Relaxed structures from a DFT study of an ordered monolayer of the phosphonic acid C10H6F17O3P (R-PO(OH)2 → RPO3* + H2, R = 1H,1H,2H,2H-perfluorodecyl) on bare W(110)

They can include metastable forms, forms that only their symmetry keeps from distorting, and reference structures, such as a clean host or a free molecule. Many lattices were held, and may come from another functional. Learned potentials proposed many of the starting structures, and made any amorphous part.

A slab (10 C, 17 F, 4 H, 3 O, 1 P and 16 W atoms), relaxed in rev-vdW-DF2 with the first 8 atoms held:
51
Lattice="-5.4756 0 0 -0.9126 -5.1624 0 0 0 42" pbc="T T F"
W -5.476 -3.872 1
W -2.738 -3.872 1
W -3.65 -1.291 1
W -0.913 -1.291 1
W -4.563 -2.581 3.235
W -1.825 -2.581 3.235
W -2.738 0 3.235
W 0 0 3.235
W -5.457 -3.886 5.493
W -2.737 -3.874 5.488
W -3.664 -1.276 5.475
W -0.914 -1.296 5.481
W -1.847 -2.57 7.585
W -0.919 -5.147 7.748
W -4.577 -2.572 7.74
W -2.693 -0.024 7.754
O -3.744 -5.119 9.821
O -6.282 -4.838 9.794
O -4.71 -2.768 9.794
P -4.931 -4.236 10.288
C -4.994 -4.158 12.079
H -3.122 -3.011 12.102
H -5.757 -3.395 12.31
H -5.356 -5.123 12.467
C -3.639 -3.78 12.699
H -2.984 -4.663 12.759
F -4.42 -1.945 13.984
C -3.86 -3.211 14.092
F -1.701 -2.275 14.23
F -4.75 -3.993 14.791
C -2.558 -3.089 14.937
F -2.011 -4.341 15.015
F -3.221 -1.243 16.277
C -2.726 -2.511 16.386
F -0.51 -1.67 16.585
F -3.625 -3.296 17.049
C -1.412 -2.455 17.244
F -0.92 -3.723 17.355
F -2.107 -0.605 18.587
C -1.618 -1.875 18.693
F -4.882 -1.021 18.944
F -2.527 -2.66 19.342
C -5.793 -1.822 19.571
F -5.288 -3.085 19.681
F -1.937 -5.153 20.941
C -0.539 -1.263 21.019
F -3.798 -0.403 21.374
F -1.437 -2.056 21.672
C -4.737 -1.208 21.917
F -4.221 -2.441 22.102
F -5.09 -0.702 23.121

A slab (10 C, 17 F, 4 H, 3 O, 1 P and 16 W atoms), relaxed in rev-vdW-DF2 with the first 8 atoms held:
51
Lattice="5.4756 0 0 -1.8252 5.1624 0 0 0 42" pbc="T T F"
W 0.913 1.291 1
W 3.65 1.291 1
W 0 3.872 1
W 2.738 3.872 1
W 0 0 3.235
W 2.738 0 3.235
W -0.913 2.581 3.235
W 1.825 2.581 3.235
W 0.911 1.292 5.493
W 3.666 1.279 5.458
W -0.02 3.885 5.492
W 2.735 3.872 5.493
W 1.853 2.562 7.584
W -0.899 2.581 7.736
W 0.916 5.152 7.735
W 5.435 0.026 7.767
O -0.692 2.776 9.802
O 0.794 4.91 9.793
O -1.741 5.097 9.812
P -0.53 4.248 10.285
C -0.474 4.227 12.077
H 2.175 1.088 12.209
H 0.433 3.66 12.35
H 4.13 3.661 12.444
H 0.422 0.979 12.55
C 1.391 0.474 12.684
C 1.704 0.361 14.167
F 2.517 2.569 14.345
F 1.157 5.014 14.324
F 0.36 2.197 14.773
F -0.998 4.644 14.759
C 1.628 1.707 14.943
C 1.944 1.625 16.479
F 3.218 1.152 16.619
F 2.726 3.856 16.723
F 1.065 0.746 17.038
F 0.568 3.453 17.121
C 1.84 2.976 17.268
C 2.145 2.846 18.807
F 3.41 2.354 18.957
F 2.96 5.068 19.089
F 1.248 1.975 19.35
F 0.793 4.695 19.459
C 2.055 4.19 19.608
C 2.342 4.052 21.143
F 3.604 3.563 21.323
F 5.001 1.108 21.526
F 1.437 3.196 21.696
F 2.849 0.764 21.86
C 4.082 0.22 21.956
F 2.503 5.101 23.256

A slab (10 C, 17 F, 4 H, 3 O, 1 P and 16 W atoms), relaxed in rev-vdW-DF2 with the first 8 atoms held:
51
Lattice="-5.4756 0 0 -0.9126 -5.1624 0 0 0 42" pbc="T T F"
W -5.476 -3.872 1
W -2.738 -3.872 1
W -3.65 -1.291 1
W -0.913 -1.291 1
W -4.563 -2.581 3.235
W -1.825 -2.581 3.235
W -2.738 0 3.235
W 0 0 3.235
W -5.471 -3.868 5.496
W -2.74 -3.866 5.491
W -3.651 -1.285 5.479
W -0.924 -1.306 5.48
W -0.023 -0.033 7.628
W -3.624 -5.141 7.694
W -4.514 -2.595 7.715
W -1.856 -2.502 7.675
O -0.596 -2.592 9.496
O -4.015 -4 9.581
O -6.334 -5.124 9.783
P -5.487 -3.903 10.143
C -5.398 -3.729 11.926
H -1.756 -4.881 12.183
H -4.996 -2.732 12.167
H -4.661 -4.478 12.263
H -1.965 -3.129 12.454
C -1.28 -3.98 12.602
C -1.066 -4.19 14.09
F -1.98 -0.503 14.3
F -4.746 -0.078 14.281
F -5.975 -3.064 14.643
F -3.244 -3.499 14.685
C -2.365 -4.534 14.875
C -2.181 -4.767 16.414
F -3.165 -1.025 16.639
F -0.401 -0.644 16.59
F -1.641 -3.627 16.932
F -4.324 -4.034 17.147
C -3.482 -5.106 17.219
C -2.293 -0.292 18.734
F -1.717 -1.526 18.78
F -4.489 -1.141 19.039
F -2.343 -4.535 19.257
C -3.576 -0.316 19.632
F -4.997 -4.213 19.701
F -2.871 -2.103 21.068
C -3.336 -0.82 21.096
F -5.545 -1.649 21.515
F -2.41 -0.013 21.692
C -4.6 -0.823 22.014
F -6.024 -4.743 22.145
F -4.237 -1.273 23.237

A slab (10 C, 17 F, 4 H, 3 O, 1 P and 20 W atoms), relaxed in rev-vdW-DF2 with the first 10 atoms held:
55
Lattice="-6.3882 2.5812 0 -0.9126 -5.1624 0 0 0 42" pbc="T T F"
W -2.738 -3.872 1
W -6.388 -1.291 1
W -3.65 -1.291 1
W -0.913 -1.291 1
W -4.563 1.291 1
W -4.563 -2.581 3.235
W -1.825 -2.581 3.235
W -5.476 0 3.235
W -2.738 0 3.235
W 0 0 3.235
W -2.746 -3.85 5.469
W -6.38 -1.309 5.481
W -3.665 -1.273 5.505
W -0.913 -1.286 5.485
W -4.552 1.271 5.481
W -0.914 -5.156 7.609
W -1.813 -2.605 7.604
W -4.551 -2.593 7.74
W -5.524 0.021 7.76
W -2.714 -0.008 7.769
O -4.39 -2.391 9.807
O -2.858 -0.303 9.811
O -5.393 -0.045 9.825
P -4.205 -0.922 10.3
H -2.871 -2.686 12.114
C -4.25 -0.962 12.093
F -1.127 -0.798 12.245
H -5.262 -1.325 12.334
H -4.197 0.074 12.46
C -3.212 -1.871 12.776
C -1.983 -1.124 13.272
F -0.743 -3.096 13.704
H -3.679 -2.345 13.651
F -2.348 0.068 13.882
F -5.473 1.728 14.076
C -1.192 -1.959 14.331
C -6.367 1.324 15.035
F -2.076 -2.326 15.309
F -5.011 -0.607 15.361
F -0.445 -0.159 15.694
F -4.469 -3.532 16.012
C -5.598 0.411 16.065
F -6.493 -0.12 16.943
C -4.483 1.151 16.892
F -3.28 -0.872 17.333
F -5.954 -2.961 17.562
F -2.548 -3.827 17.79
C -3.762 0.244 17.957
C -2.567 0.934 18.7
F -4.679 -0.132 18.895
F -1.277 -1.052 19.145
F -3.946 -3.135 19.373
C -1.824 0.03 19.741
F -1.744 -4.399 20.296
F -2.659 -0.381 20.719

A slab (10 C, 17 F, 4 H, 3 O, 1 P and 20 W atoms), relaxed in rev-vdW-DF2 with the first 10 atoms held:
55
Lattice="-6.3882 2.5812 0 -0.9126 -5.1624 0 0 0 42" pbc="T T F"
W -2.738 -3.872 1
W -6.388 -1.291 1
W -3.65 -1.291 1
W -0.913 -1.291 1
W -4.563 1.291 1
W -4.563 -2.581 3.235
W -1.825 -2.581 3.235
W -5.476 0 3.235
W -2.738 0 3.235
W 0 0 3.235
W -2.733 -3.871 5.481
W -6.389 -1.307 5.489
W -3.646 -1.269 5.47
W -0.907 -1.292 5.493
W -4.567 1.29 5.505
W -1.826 -2.631 7.613
W -4.537 -2.533 7.634
W -5.477 0.002 7.697
W -2.719 -0.042 7.712
W -0.097 -0.013 7.722
O -3.898 0.013 9.538
O -5.99 1.388 9.533
O -4.639 -2.599 9.807
P -4.534 1.313 10.148
H -6.988 -2.392 11.938
C -4.69 1.041 11.912
H -5.024 -0.004 12.019
F -1.267 -1.804 12.318
H -3.678 1.089 12.338
C -5.642 2.026 12.626
C -0.412 -1.295 13.273
H -6.017 -2.586 13.412
F -2.595 -4.468 13.54
F -3.361 -1.422 14.02
F -6.336 0.204 14.004
C -1.224 -0.39 14.252
C -2.447 -1.058 14.974
F -0.348 0.061 15.199
F -3.748 0.898 15.324
F -2.012 -2.179 15.617
F -5.183 -1.433 16.018
C -3.177 -0.134 16.02
C -4.283 -0.864 16.871
F -2.264 0.377 16.891
F -5.578 1.125 17.184
F -3.682 -1.849 17.602
F -0.788 -3.601 17.736
C -5.054 0.07 17.874
C -6.231 -0.629 18.638
F -4.163 0.54 18.796
F -1.055 -1.188 19.134
F -5.759 -1.73 19.293
C -0.566 -2.315 19.699
F -1.599 -3.023 20.211
F -6.119 0.605 20.703

A slab (10 C, 17 F, 4 H, 3 O, 1 P and 20 W atoms), relaxed in rev-vdW-DF2 with the first 10 atoms held:
55
Lattice="-6.3882 2.5812 0 -0.9126 -5.1624 0 0 0 42" pbc="T T F"
W -2.738 -3.872 1
W -6.388 -1.291 1
W -3.65 -1.291 1
W -0.913 -1.291 1
W -4.563 1.291 1
W -4.563 -2.581 3.235
W -1.825 -2.581 3.235
W -5.476 0 3.235
W -2.738 0 3.235
W 0 0 3.235
W -2.741 -3.866 5.495
W -6.377 -1.298 5.502
W -3.646 -1.288 5.491
W -0.913 -1.319 5.475
W -4.556 1.312 5.468
W -2.746 -0.026 7.615
W -0.019 -0.014 7.642
W -1.884 -2.601 7.699
W -5.432 0.077 7.675
W -4.547 -2.595 7.799
O -1.136 -4.033 9.472
O -5.139 -2.443 9.82
O -5.543 0.083 9.806
P -6.106 -1.296 10.201
H -1.079 -4.511 12.004
C -6.484 -1.433 11.963
H -5.129 -3.128 12.228
F -3.465 -1.094 12.23
H -6.628 -0.419 12.371
C -5.491 -2.256 12.796
C -4.288 -1.465 13.273
F -2.963 -3.393 13.648
H -6.008 -2.63 13.691
F -4.693 -0.292 13.891
F -1.345 -1.184 14.045
C -3.447 -2.287 14.305
C -2.245 -1.567 15.007
F -4.308 -2.704 15.283
F -0.918 -3.508 15.387
F -2.713 -0.455 15.641
F -5.823 1.334 15.987
C -1.486 -2.461 16.063
C -0.36 -1.718 16.874
F -2.387 -2.95 16.959
F -5.512 -1.141 17.305
F -0.916 -0.662 17.535
F -3.908 1.08 17.804
C -6.021 -0.041 17.938
C -4.846 0.662 18.7
F -0.55 -3.025 18.864
F -3.536 -1.31 19.147
F -5.335 1.745 19.372
C -4.104 -0.238 19.745
F -3.128 0.504 20.316
F -4.945 -0.667 20.709

A slab (10 C, 17 F, 4 H, 3 O, 1 P and 24 W atoms), relaxed in rev-vdW-DF2 with the first 12 atoms held:
59
Lattice="-8.2133 0 0 -0.9126 -5.1624 0 0 0 42" pbc="T T F"
W -8.213 -3.872 1
W -5.476 -3.872 1
W -2.738 -3.872 1
W -6.388 -1.291 1
W -3.65 -1.291 1
W -0.913 -1.291 1
W -7.301 -2.581 3.235
W -4.563 -2.581 3.235
W -1.825 -2.581 3.235
W -5.476 0 3.235
W -2.738 0 3.235
W 0 0 3.235
W -8.202 -3.895 5.488
W -2.724 -3.885 5.481
W -5.482 -3.847 5.475
W -6.404 -1.274 5.506
W -3.664 -1.272 5.481
W -0.904 -1.313 5.487
W -4.531 -2.587 7.615
W -1.829 -2.585 7.624
W -2.743 -0.002 7.631
W -7.286 -2.593 7.746
W -0.965 -5.147 7.778
W -5.457 -0.01 7.771
O -7.112 -2.4 9.805
O -5.595 -0.297 9.802
O -8.125 -0.062 9.852
P -6.928 -0.933 10.308
H -5.504 -2.738 11.887
C -6.883 -1.023 12.101
F -3.911 -0.62 12.115
H -7.884 -1.37 12.402
H -6.767 -0.005 12.506
C -5.808 -1.992 12.642
F -2.995 -3.025 12.855
C -4.568 -1.27 13.135
H -6.215 -2.552 13.496
C -3.547 -2.235 13.827
F -1.761 -0.644 13.84
F -4.927 -0.297 14.056
F -0.644 -3.095 14.16
C -2.4 -1.548 14.646
F -4.241 -3.038 14.695
C -1.318 -2.539 15.218
F -7.761 -0.962 15.423
F -2.966 -0.886 15.694
F -6.864 -3.61 15.839
F -1.948 -3.531 15.909
C -8.469 -1.867 16.169
C -7.457 -2.875 16.827
F -5.582 -1.387 16.873
F -0.897 -1.212 17.175
F -4.712 -3.976 17.465
F -8.154 -3.716 17.646
C -6.327 -2.199 17.678
C -5.335 -3.194 18.371
F -6.897 -1.447 18.663
F -4.403 -2.465 19.027
F -5.977 -3.98 19.262

A slab (10 C, 17 F, 4 H, 3 O, 1 P and 24 W atoms), relaxed in rev-vdW-DF2 with the first 12 atoms held:
59
Lattice="-8.2133 0 0 -0.9126 -5.1624 0 0 0 42" pbc="T T F"
W -8.213 -3.872 1
W -5.476 -3.872 1
W -2.738 -3.872 1
W -6.388 -1.291 1
W -3.65 -1.291 1
W -0.913 -1.291 1
W -7.301 -2.581 3.235
W -4.563 -2.581 3.235
W -1.825 -2.581 3.235
W -5.476 0 3.235
W -2.738 0 3.235
W 0 0 3.235
W -5.471 -3.872 5.481
W -2.736 -3.887 5.495
W -8.212 -3.845 5.477
W -6.391 -1.286 5.479
W -3.641 -1.304 5.494
W -0.919 -1.291 5.504
W -9.098 -5.117 7.644
W -4.592 -2.624 7.631
W -5.477 -0.02 7.634
W -7.273 -2.605 7.712
W -1.825 -2.574 7.715
W -2.801 -0.028 7.716
O -8.496 -2.574 9.537
O -2.348 -1.199 9.552
O -0.057 -0.028 9.798
P -0.888 -1.26 10.156
F -6.5 -2.451 11.772
C -1.058 -1.372 11.944
H -1.363 -2.396 12.214
H -1.914 -0.715 12.179
H -7.564 -0.034 12.235
C -8.047 -0.889 12.737
C -7.003 -1.967 12.957
F -5.115 -0.538 13.038
F -4.194 -3.122 13.32
F -7.574 -3.045 13.619
H -0.16 -0.552 13.731
C -5.805 -1.433 13.813
C -4.789 -2.486 14.376
F -2.955 -0.954 14.558
F -2.018 -3.535 14.844
F -6.336 -0.764 14.885
F -5.469 -3.404 15.123
C -3.666 -1.866 15.295
C -2.648 -2.91 15.887
F -0.814 -1.388 16.084
F -4.261 -1.223 16.338
F -8.155 -4.009 16.459
F -3.337 -3.837 16.61
C -1.548 -2.278 16.822
C -8.769 -3.312 17.455
F -6.856 -1.857 17.629
F -2.161 -1.61 17.84
F -1.256 -4.18 18.244
C -7.641 -2.69 18.346
F -6.877 -3.702 18.817
F -8.162 -2.015 19.392

A slab (10 C, 17 F, 4 H, 3 O, 1 P and 24 W atoms), relaxed in rev-vdW-DF2 with the first 12 atoms held:
59
Lattice="-4.563 5.1624 0 -3.6504 -5.1624 0 0 0 42" pbc="T T F"
W -2.738 -3.872 1
W -6.388 -1.291 1
W -3.65 -1.291 1
W -0.913 -1.291 1
W -4.563 1.291 1
W -1.825 1.291 1
W -4.563 -2.581 3.235
W -1.825 -2.581 3.235
W -5.476 0 3.235
W -2.738 0 3.235
W 0 0 3.235
W -3.65 2.581 3.235
W -6.393 -1.29 5.447
W -3.665 -1.284 5.494
W -7.284 1.279 5.478
W -4.542 1.277 5.507
W -1.838 1.3 5.492
W -5.476 3.87 5.491
W -3.644 -5.151 7.607
W -4.574 -2.576 7.613
W -1.859 -2.576 7.612
W -5.487 0 7.753
W -2.688 -0.033 7.804
W -3.66 2.599 7.756
O -5.377 0.274 9.8
O -3.888 2.402 9.809
O -2.839 0.085 9.873
P -4.059 0.935 10.317
H -6.046 2.14 11.642
C -4.207 0.996 12.103
H -4.328 -0.043 12.449
H -3.267 1.376 12.53
C -5.414 1.879 12.505
F -6.887 0.047 12.933
F -3.533 -2.514 13.032
H -5.071 2.826 12.951
C -6.295 1.165 13.506
C -2.869 -3.107 14.08
F -1.2 0.73 14.12
F -5.548 0.72 14.572
F -2.282 -2.117 14.823
C -3.93 -3.859 14.962
F -4.917 -1.721 15.341
F -3.304 1.839 15.457
F -7.893 0.312 15.676
C -4.675 -2.91 15.966
C -2.395 1.682 16.466
F -2.254 0.351 16.735
F -3.862 -2.693 17.041
F -5.166 2.965 17.077
F -6.368 -1.424 17.641
F -4.794 0.871 17.726
C -2.949 2.398 17.748
C -4.486 2.181 17.961
F -2.278 1.921 18.837
F -6.356 2.499 19.385
C -5.004 2.541 19.391
F -4.606 3.788 19.734
F -4.553 1.665 20.313
